Relaxed surfaces of Ta5Mo2Pd2N6 (R3m)

Miller indices refer to the conventional cell with roughly a = 2.9 Å, c = 70.3 Å. A slab's termination, or an adsorbate's site, needn't be the most stable one. Unless it was free, the lattice is the bulk crystal's, which may come from another functional.

A (0001) slab (2 Mo, 6 N, 2 Pd and 5 Ta atoms), relaxed in RPBE:
15
Lattice="2.9516 0 0 -1.4758 2.5562 0 0 0 36.4685" pbc="T T F"
Pd 0 0 7.483
Ta 0 1.704 9.666
N 1.476 0.852 11.133
Ta 0 0 12.51
N 1.476 0.852 13.957
Mo 0 0 15.374
N 1.476 0.852 16.808
Ta 0 0 18.239
N 1.476 0.852 19.669
Mo 0 0 21.103
N 1.476 0.852 22.521
Ta 0 0 23.967
N 1.476 0.852 25.345
Ta 0 1.704 26.811
Pd 0 0 28.995

A (0001) slab with H added as an adsorbate (1 H, 6 Mo, 18 N, 6 Pd and 15 Ta atoms), relaxed in RPBE with the first 39 atoms held:
46
Lattice="0 5.1123 0 -4.4274 2.5562 0 0 0 36.4685" pbc="T T F"
Pd 0 0 6.233
Pd -1.476 2.556 6.233
Pd -2.952 5.112 6.233
Ta -2.952 1.704 8.416
Ta 0 1.704 8.416
Ta -1.476 4.26 8.416
N -1.476 0.852 9.883
N -2.952 3.408 9.883
N 0 3.408 9.883
Ta 0 0 11.26
Ta -1.476 2.556 11.26
Ta -2.952 5.112 11.26
N -1.476 0.852 12.707
N -2.952 3.408 12.707
N 0 3.408 12.707
Mo 0 0 14.124
Mo -1.476 2.556 14.124
Mo -2.952 5.112 14.124
N -1.476 0.852 15.558
N -2.952 3.408 15.558
N 0 3.408 15.558
Ta 0 0 16.989
Ta -1.476 2.556 16.989
Ta -2.952 5.112 16.989
N -1.476 0.852 18.419
N -2.952 3.408 18.419
N 0 3.408 18.419
Mo 0 0 19.853
Mo -1.476 2.556 19.853
Mo -2.952 5.112 19.853
N -1.476 0.852 21.271
N -2.952 3.408 21.271
N 0 3.408 21.271
Ta 0 0 22.717
Ta -1.476 2.556 22.717
Ta -2.952 5.112 22.717
N -1.476 0.852 24.095
N -2.952 3.408 24.095
N 0 3.408 24.095
Ta 0 1.704 25.548
Ta -1.476 4.26 25.548
Ta -2.952 1.704 25.568
Pd -0.033 0.019 27.787
Pd -1.443 2.575 27.787
Pd -2.952 5.074 27.787
H -2.952 1.704 28.295

A (0001) slab with H added as an adsorbate (1 H, 6 Mo, 18 N, 6 Pd and 15 Ta atoms), relaxed in RPBE with the first 39 atoms held:
46
Lattice="0 5.1123 0 -4.4274 2.5562 0 0 0 36.4685" pbc="T T F"
Pd 0 0 6.233
Pd -1.476 2.556 6.233
Pd -2.952 5.112 6.233
Ta -2.952 1.704 8.416
Ta 0 1.704 8.416
Ta -1.476 4.26 8.416
N -1.476 0.852 9.883
N -2.952 3.408 9.883
N 0 3.408 9.883
Ta 0 0 11.26
Ta -1.476 2.556 11.26
Ta -2.952 5.112 11.26
N -1.476 0.852 12.707
N -2.952 3.408 12.707
N 0 3.408 12.707
Mo 0 0 14.124
Mo -1.476 2.556 14.124
Mo -2.952 5.112 14.124
N -1.476 0.852 15.558
N -2.952 3.408 15.558
N 0 3.408 15.558
Ta 0 0 16.989
Ta -1.476 2.556 16.989
Ta -2.952 5.112 16.989
N -1.476 0.852 18.419
N -2.952 3.408 18.419
N 0 3.408 18.419
Mo 0 0 19.853
Mo -1.476 2.556 19.853
Mo -2.952 5.112 19.853
N -1.476 0.852 21.271
N -2.952 3.408 21.271
N 0 3.408 21.271
Ta 0 0 22.717
Ta -1.476 2.556 22.717
Ta -2.952 5.112 22.717
N -1.476 0.852 24.095
N -2.952 3.408 24.095
N 0 3.408 24.095
Ta 0 1.727 25.555
Ta -1.456 4.249 25.554
Ta -2.971 6.805 25.555
Pd -1.456 2.566 27.785
Pd -2.967 5.121 27.785
Pd -4.426 7.646 27.785
H 0 3.408 28.566

A (0001) slab with H added as an adsorbate (1 H, 6 Mo, 18 N, 6 Pd and 15 Ta atoms), relaxed in RPBE with the first 39 atoms held:
46
Lattice="0 5.1123 0 -4.4274 2.5562 0 0 0 36.4685" pbc="T T F"
Pd 0 0 6.233
Pd -1.476 2.556 6.233
Pd -2.952 5.112 6.233
Ta -2.952 1.704 8.416
Ta 0 1.704 8.416
Ta -1.476 4.26 8.416
N -1.476 0.852 9.883
N -2.952 3.408 9.883
N 0 3.408 9.883
Ta 0 0 11.26
Ta -1.476 2.556 11.26
Ta -2.952 5.112 11.26
N -1.476 0.852 12.707
N -2.952 3.408 12.707
N 0 3.408 12.707
Mo 0 0 14.124
Mo -1.476 2.556 14.124
Mo -2.952 5.112 14.124
N -1.476 0.852 15.558
N -2.952 3.408 15.558
N 0 3.408 15.558
Ta 0 0 16.989
Ta -1.476 2.556 16.989
Ta -2.952 5.112 16.989
N -1.476 0.852 18.419
N -2.952 3.408 18.419
N 0 3.408 18.419
Mo 0 0 19.853
Mo -1.476 2.556 19.853
Mo -2.952 5.112 19.853
N -1.476 0.852 21.271
N -2.952 3.408 21.271
N 0 3.408 21.271
Ta 0 0 22.717
Ta -1.476 2.556 22.717
Ta -2.952 5.112 22.717
N -1.476 0.852 24.095
N -2.952 3.408 24.095
N 0 3.408 24.095
Ta -2.931 1.692 25.554
Ta 0 1.728 25.554
Ta -1.496 4.248 25.554
Pd 0 0 27.718
Pd -1.476 2.556 27.774
Pd -2.952 5.112 27.774
H 0 0 29.341
